Relaxed surfaces of SrO2 (C2/c)

Miller indices refer to the conventional cell with roughly a = 7.1 Å, b = 3.8 Å, c = 7.3 Å, beta = 118.7°. A slab's termination, or an adsorbate's site, needn't be the most stable one. Unless it was free, the lattice is the bulk crystal's, which may come from another functional.

A (111) slab (20 O and 10 Sr atoms), relaxed in r2SCAN+rVV10:
30
Lattice="4.092 0 0 -1.5929 8.1598 0 0 0 26.5885" pbc="T T F"
O 0.978 2.645 7.841
Sr 2.986 1.161 7.911
O -0.667 7.844 8
O -0.143 6.449 8.082
Sr 1.895 4.971 8.255
O -0.15 3.434 8.411
O 3.304 0.653 10.279
Sr -0.34 7.284 10.453
O 1.699 5.796 10.617
O 2.267 4.42 10.681
Sr 0.232 2.905 10.85
O 2.267 1.39 11.056
O 0.014 6.752 12.931
Sr 2.053 5.242 13.085
O 0.001 3.739 13.247
O 0.559 2.361 13.341
Sr 2.599 0.857 13.503
O -1.046 7.507 13.658
O 2.385 4.71 15.532
Sr 0.328 3.194 15.738
O 2.385 1.68 15.908
O 2.954 0.304 15.971
Sr -0.693 6.976 16.136
O 1.348 5.447 16.309
O 0.71 2.665 18.178
Sr 2.758 1.129 18.333
O -0.889 7.811 18.506
O -0.366 6.415 18.589
O -0.418 3.455 18.747
Sr 1.667 4.938 18.678

A (10-1) slab (20 O and 10 Sr atoms), relaxed in r2SCAN+rVV10:
30
Lattice="3.7365 0 0 0 7.3606 0 0 0 29.4317" pbc="T T F"
O 1.203 2.584 7.674
O 0.666 6.264 7.674
Sr 3.068 0.96 8.379
Sr 2.536 4.64 8.379
O 0.695 2.996 9.024
O 1.174 6.676 9.024
O 3.094 0.786 10.889
O 2.51 4.467 10.889
Sr 0.656 2.869 11.533
Sr 1.213 6.549 11.533
O 2.517 1.267 12.176
O 3.088 4.948 12.176
O 0.656 2.711 14.065
O 1.212 6.392 14.065
Sr 2.534 1.102 14.716
Sr 3.071 4.782 14.716
O 1.212 3.173 15.367
O 0.656 6.854 15.367
O 2.517 0.937 17.256
O 3.088 4.617 17.256
Sr 1.213 3.016 17.898
Sr 0.656 6.696 17.898
O 3.094 1.418 18.542
O 2.51 5.098 18.542
O 1.174 2.888 20.408
O 0.695 6.569 20.408
Sr 3.068 1.245 21.053
Sr 2.536 4.925 21.053
O 0.666 3.301 21.758
O 1.203 6.981 21.758

A (31-3) slab (24 O and 12 Sr atoms), relaxed in r2SCAN+rVV10:
36
Lattice="6.6833 0 0 1.9464 7.0986 0 0 0 26.2045" pbc="T T F"
Sr 5.56 3.351 7.904
O 4.317 5.402 7.93
O 3.406 2.268 7.998
O 5.012 5.216 9.246
Sr 2.237 0.46 9.286
O 4.139 2.076 9.296
O 7.168 2.851 9.55
Sr 2.737 4.167 9.639
O 1.923 6.511 9.699
O 1.179 2.496 10.805
Sr 5.675 1.213 11.074
O 1.763 5.972 11.09
Sr 6.187 4.888 11.405
O 3.383 0.191 11.482
O 3.853 4.004 11.894
O 4.849 3.091 12.523
Sr 2.53 2.11 12.899
O 5.308 6.787 12.882
O 6.872 1.171 13.323
Sr 2.966 5.848 13.305
O 7.331 4.866 13.681
O 1.644 3.954 14.311
O 6.85 0.668 14.722
Sr 5.992 3.07 14.8
O 3.733 1.986 15.115
Sr 6.504 6.744 15.13
O 4.317 5.461 15.4
O 3.573 1.447 16.505
Sr 2.759 3.791 16.565
O 5.011 5.107 16.654
Sr 1.313 0.399 16.918
O 8.041 5.882 16.908
O 7.168 2.742 16.959
O 2.09 5.69 18.207
O 1.18 2.556 18.275
Sr 6.62 4.607 18.301

A (51-3) slab (32 O and 16 Sr atoms), relaxed in r2SCAN+rVV10:
48
Lattice="6.7012 0 0 2.6409 9.6715 0 0 0 26.0011" pbc="T T F"
O 4.557 1.961 7.906
Sr 3.066 3.833 8.478
Sr 7.563 9.283 8.519
O 8.015 7.061 8.601
O 1.797 5.707 8.673
O 0.633 0.046 8.979
O 5.155 5.171 8.973
O 3.803 1.644 9.168
Sr 3.577 7.18 9.59
Sr 5.958 2.688 9.872
O 6.562 0.103 10.264
O 4.524 4.783 10.269
O 1.667 3.105 10.399
O 6.532 8.617 10.718
Sr 6.944 6.101 10.777
Sr 2.214 0.747 10.922
O 5.284 7.968 11.209
O 7.542 3.722 11.475
O 2.652 6.522 11.716
O 4.966 2.241 12.091
Sr 3.219 4.086 12.228
Sr 8.102 9.478 12.52
O 3.743 1.646 12.712
O 8.53 7.002 12.846
O 1.224 0.251 13.155
O 6.01 5.606 13.289
Sr 4.292 7.446 13.481
Sr 6.534 3.167 13.773
O 4.787 5.012 13.91
O 0.4 0.731 14.285
O 2.212 3.53 14.526
O 7.11 8.956 14.792
Sr 7.539 6.505 15.079
Sr 2.809 1.152 15.224
O 5.862 8.308 15.283
O 1.385 4.147 15.602
O 5.229 2.469 15.732
O 3.191 7.15 15.737
Sr 3.795 4.565 16.129
Sr 6.176 0.073 16.411
O 5.95 5.608 16.833
O 4.598 2.082 17.028
O 2.419 7.206 17.022
O 1.255 1.546 17.328
O 1.738 0.192 17.4
Sr 6.687 3.419 17.523
Sr 4.832 7.641 17.482
O 5.196 5.292 18.095

A (110) slab (40 O and 20 Sr atoms), relaxed in r2SCAN+rVV10 with the first 28 atoms held:
60
Lattice="6.7012 0 0 -0.9686 8.1264 0 0 0 31.4747" pbc="T T F"
Sr 4.29 0.295 12.261
Sr 3.806 4.358 12.261
O 1.884 1.006 12.661
O 1.4 5.07 12.661
O 2.733 2.181 13.004
O 2.249 6.245 13.004
Sr 0.327 2.893 13.404
Sr -0.157 6.956 13.404
O 5.961 0.708 14.13
O 5.477 4.771 14.13
O 4.8 0.01 14.75
O 4.316 4.073 14.75
Sr 3.249 1.888 15.475
Sr 2.764 5.952 15.475
O 0.843 2.6 15.876
O 0.358 6.663 15.876
O 1.692 3.775 16.219
O 1.207 7.839 16.219
Sr 6.471 0.424 16.619
Sr 5.987 4.487 16.619
O 4.92 2.302 17.345
O 4.435 6.365 17.345
O 3.759 1.604 17.965
O 3.274 5.667 17.965
Sr 2.207 3.482 18.69
Sr 1.723 7.546 18.69
O 0.285 0.131 19.091
O -0.199 4.194 19.091
O -0.087 5.95 7.935
O 5.947 4.844 8.352
O 6.346 0.937 8.598
Sr 4.487 6.954 9.02
Sr 4.912 2.704 9.057
O 3.761 0.606 9.755
O 3.382 4.673 9.757
O 2.659 3.436 9.957
O 2.147 7.487 10.01
Sr 1.365 1.248 10.146
Sr 0.994 5.319 10.155
O -0.145 3.196 10.933
O -0.572 7.122 10.939
O 5.398 2.502 11.531
O 4.878 6.602 11.53
O 0.601 5.415 19.335
O 1.176 1.283 19.421
Sr 5.523 2.01 19.822
Sr 4.865 6.114 19.911
O 3.934 3.779 20.522
O 3.254 8.03 20.628
O 2.653 3.459 21.216
O 2.324 7.052 21.248
Sr 0.908 5.121 21.719
Sr 1.755 1.048 21.924
O 0.049 2.97 22.087
O -0.651 6.954 22.11
O 6.092 1.691 22.317
O 5.276 5.744 22.542
Sr 4.434 3.373 22.936
Sr 3.946 7.908 23.011
O 3.374 1.408 23.552

A (112) slab (48 O and 24 Sr atoms), relaxed in r2SCAN+rVV10 with the first 28 atoms held:
72
Lattice="8.1839 0 0 0.1131 10.5353 0 0 0 27.5833" pbc="T T F"
Sr 1.008 7.06 11.531
Sr 5.1 7.06 11.531
O 3.057 8.548 11.761
O 7.149 8.548 11.761
O 2.501 9.905 12.024
O 6.593 9.905 12.024
Sr 0.345 0.856 12.254
Sr 4.437 0.856 12.254
O 2.403 2.358 12.472
O 6.495 2.358 12.472
O 1.337 2.927 13.343
O 5.428 2.927 13.343
Sr 3.394 4.428 13.562
Sr 7.486 4.428 13.562
O 1.351 5.915 13.792
O 5.443 5.915 13.792
O 0.795 7.272 14.055
O 4.887 7.272 14.055
Sr 2.844 8.76 14.284
Sr 6.936 8.76 14.284
O 0.81 10.261 14.503
O 4.902 10.261 14.503
O 3.723 0.295 15.374
O 7.814 0.295 15.374
Sr 1.688 1.796 15.593
Sr 5.78 1.796 15.593
O 3.737 3.283 15.822
O 7.829 3.283 15.822
O 2.658 3.941 7.758
O 1.651 4.831 7.956
O 5.907 4.932 8.224
Sr 3.955 6.142 8.177
O 5.822 7.982 8.241
Sr 7.806 6.218 8.305
O 1.828 7.571 8.793
O 0.683 8.301 9.338
O 4.891 8.252 9.341
Sr 2.793 9.775 9.549
Sr 6.9 9.867 9.538
O 4.752 0.696 9.753
O 0.761 0.764 9.762
O 7.969 1.823 9.988
O 3.949 1.874 10.021
Sr 6.034 3.443 10.033
Sr 1.957 3.355 10.107
O 4.011 5.029 10.418
O 8.199 4.982 10.457
O 7.107 5.533 11.285
O 2.989 5.493 11.371
O 3.181 4.634 16.13
O 7.228 4.618 16.109
Sr 1.079 6.134 16.345
Sr 5.242 6.164 16.294
O 7.323 7.742 16.479
O 3.198 7.587 16.745
O 2.074 8.246 17.463
O 6.437 8.12 17.617
Sr 0.195 9.886 17.558
O 6.275 0.697 17.834
O 2.239 0.795 17.861
Sr 4.326 9.734 17.893
O 1.209 1.832 18.09
O 5.487 1.915 18.098
Sr 3.417 3.226 18.289
Sr 7.517 3.419 18.298
O 1.384 4.877 18.52
O 5.359 4.927 18.457
O 0.338 5.73 19.169
Sr 2.769 6.774 19.364
O 4.544 4.999 19.716
Sr 6.291 6.807 19.691
O 4.502 8.224 19.71

A (011) slab (28 O and 14 Sr atoms), relaxed in r2SCAN+rVV10:
42
Lattice="7.2811 0 0 -3.7079 7.4412 0 0 0 26.2433" pbc="T T F"
O 0.952 3.159 7.592
Sr -0.513 1.19 7.8
O 1.392 0.034 8.213
O -0.993 6.938 8.523
Sr 0.822 5.358 8.83
O 0.319 3.008 8.937
Sr 2.655 1.983 9.327
O 2.169 7.298 9.648
O 5.161 1.178 9.669
O 2.862 4.488 9.894
O 4.106 3.821 10.344
Sr -2.713 6.307 10.377
Sr -0.921 2.96 11.033
O -0.4 5.397 10.954
O 2.298 0.766 11.531
O 1.373 1.933 11.507
Sr 0.902 7.29 11.944
O 0.327 4.837 12.132
Sr 2.696 3.903 12.486
O 3.213 6.383 12.571
O 5.869 1.717 13.096
O 5.053 2.974 13.147
O 4.001 5.749 13.673
Sr 0.945 0.787 13.757
O -0.395 7.295 14.112
Sr -0.97 4.841 14.3
O 2.268 2.757 14.736
O 1.343 3.925 14.712
Sr 4.562 1.731 15.211
O 0.333 6.734 15.289
O 6.816 0.869 15.899
Sr 2.646 5.825 15.866
O 0.778 0.203 16.35
O -1.521 3.512 16.574
O -2.237 4.834 16.595
Sr 0.986 2.708 16.916
O 3.322 1.682 17.306
Sr -0.889 6.774 17.413
O 0.926 5.194 17.72
O 2.249 4.656 18.03
Sr 4.154 3.5 18.443
O 2.689 1.532 18.651

A (21-2) slab (36 O and 18 Sr atoms), relaxed in r2SCAN+rVV10:
54
Lattice="7.3606 0 0 -3.5347 9.8167 0 0 0 27.1651" pbc="T T F"
Sr 2.986 2.729 7.963
O 4.6 4.45 8.302
O 1.318 4.406 8.358
Sr 1.183 8.86 9.12
O 2.879 0.658 9.159
O 6.2 0.839 9.496
O 1.346 3.435 9.507
O 4.566 3.535 9.491
Sr -0.713 4.823 9.8
Sr 2.955 5.272 10.229
O 0.971 6.963 10.405
O 3.057 0.003 10.489
O -2.358 6.628 10.523
O 2.731 9.718 10.664
Sr 0.932 1.338 10.818
Sr 4.681 1.868 11.363
O 0.93 6.094 11.59
O -0.591 3.19 11.715
O 4.417 6.442 11.89
Sr -0.896 7.807 12.117
O 3.132 3.739 12.205
O 2.489 2.432 12.518
Sr 2.838 8.247 12.636
O -2.434 9.71 12.903
O 6.186 2.969 13.072
Sr 0.956 4.305 13.324
O 4.896 0.334 13.449
O 0.697 8.841 13.716
Sr 4.637 4.87 13.842
O -0.593 6.206 14.093
O -2.868 9.282 14.262
Sr 2.755 0.928 14.529
O 3.104 6.743 14.648
Sr 6.489 1.368 15.048
O 2.462 5.436 14.961
O 1.177 2.733 15.275
O -1.176 5.985 15.45
O 4.663 3.081 15.575
Sr 0.912 7.307 15.803
Sr -2.699 7.837 16.347
O -0.673 9.274 16.501
O 0.591 2.547 16.642
O 2.536 9.172 16.676
O 4.622 2.212 16.76
Sr 2.638 3.903 16.936
Sr -1.054 4.352 17.365
O 1.027 5.64 17.674
O 4.247 5.74 17.658
O -0.606 8.336 17.669
Sr 4.41 0.315 18.045
O 2.714 8.517 18.006
O 4.275 4.769 18.807
O 0.994 4.725 18.863
Sr 2.608 6.446 19.202

A (51-4) slab (36 O and 18 Sr atoms), relaxed in r2SCAN+rVV10:
54
Lattice="8.2547 0 0 2.4505 8.1746 0 0 0 26.6999" pbc="T T F"
O 2.955 1.713 7.7
Sr 5.273 0.603 8.007
O 6.211 2.936 8.221
O 9.918 8.072 8.189
Sr 8.77 1.781 8.534
O 9.431 4.407 8.817
O 2.953 1.103 9.026
Sr 3.631 3.487 9.352
O 4.403 5.84 9.498
O 6.024 2.366 9.574
Sr 7.03 4.686 9.86
O 7.548 7.166 9.859
Sr 10.146 6.636 10.04
O 1.182 3.812 10.167
O 0.685 0.668 10.756
O 4.728 5.235 10.821
Sr 5.334 7.663 10.949
O 7.837 6.892 11.284
Sr 6.011 1.416 11.845
O 3.78 2.675 11.751
O 8.31 0.297 12.028
O 7.319 3.594 12.088
Sr 1.331 2.581 12.324
O 3.556 1.378 12.44
O 2.041 5.665 12.862
Sr 4.31 4.611 13.211
O 6.554 3.423 13.348
O 5.612 6.816 13.352
Sr 7.855 5.628 13.488
O 1.87 4.574 13.838
O 6.159 0.687 14.26
Sr 2.58 7.658 14.376
O 4.847 6.645 14.612
O 1.405 1.767 14.672
Sr 3.705 0.648 14.854
O 8.386 7.564 14.949
O 4.329 3.347 15.416
Sr 6.832 2.576 15.751
O 0.775 1.396 15.944
O 7.438 5.004 15.878
O 2.729 6.427 16.533
Sr 2.02 3.602 16.66
O 4.617 3.072 16.841
Sr 5.136 5.552 16.84
O 6.142 7.873 17.126
O 7.763 4.399 17.202
Sr 8.535 6.752 17.348
O 6.762 0.961 17.674
O 2.735 5.832 17.883
Sr 0.945 0.283 18.166
O 2.248 2.167 18.511
O 5.954 7.303 18.479
Sr 4.443 1.461 18.693
O 6.76 0.351 19

A (021) slab (24 O and 12 Sr atoms), relaxed in r2SCAN+rVV10:
36
Lattice="6.7012 0 0 0.0731 7.2808 0 0 0 25.3388" pbc="T T F"
O 3.7 0.573 7.903
Sr 4.765 2.622 8.134
O 6.046 4.889 8.254
O 0.079 6.093 8.368
Sr 1.57 0.715 8.687
O 2.476 3.11 8.772
O 3.315 4.029 9.535
Sr 4.538 6.383 9.601
O 6.633 2.181 9.847
Sr 0.935 4.508 10.125
O 5.417 1.463 10.269
O 2.064 6.628 10.783
O 2.731 0.576 11.11
O 6.054 5.922 11.62
Sr 3.795 2.749 11.664
O 4.901 5.007 11.81
Sr 0.341 0.914 12.143
O 1.406 3.224 12.23
O 2.244 4.089 13.109
Sr 3.308 6.398 13.196
O 5.449 2.305 13.528
O 4.296 1.39 13.719
Sr 6.556 4.563 13.675
O 0.919 6.736 14.229
O 1.585 0.685 14.555
O 4.934 5.849 15.07
Sr 2.714 2.804 15.213
O 3.717 5.131 15.491
Sr 5.812 0.929 15.737
O 0.334 3.283 15.803
O 1.173 4.203 16.567
Sr 2.08 6.597 16.652
O 3.57 1.219 16.971
O 4.304 2.423 17.085
Sr 5.585 4.69 17.205
O 6.65 6.739 17.436
